Relaxed crystal structures

CuCd16Zn16Te32 (I-4m2), no spin, relaxed in r2SCAN+rVV10:
{"group": "I-4m2", "cell": {"a": 17.777, "c": 12.753}, "sites": [["Cu", "2a", 0, 0, 0], ["Cd", "4e", 0, 0, 0.2528], ["Cd", "2c", 0, 0.5, 0.25], ["Cd", "2d", 0, 0.5, 0.75], ["Cd", "8i", 0.2538, 0, 0.2541], ["Cd", "8i", 0.2506, 0, 0.7492], ["Cd", "8h", 0.2498, 0.7498, 0.25], ["Zn", "8g", 0.1267, 0.1267, 0], ["Zn", "8g", 0.3751, 0.3751, 0], ["Zn", "16j", 0.1251, 0.375, 0.0004], ["Te", "8i", 0.126, 0, 0.1153], ["Te", "8i", 0.3753, 0, 0.1142], ["Te", "8i", 0.1255, 0, 0.6144], ["Te", "8i", 0.3754, 0, 0.6144], ["Te", "16j", 0.1247, 0.2504, 0.1155], ["Te", "16j", 0.3741, 0.2501, 0.114]]}
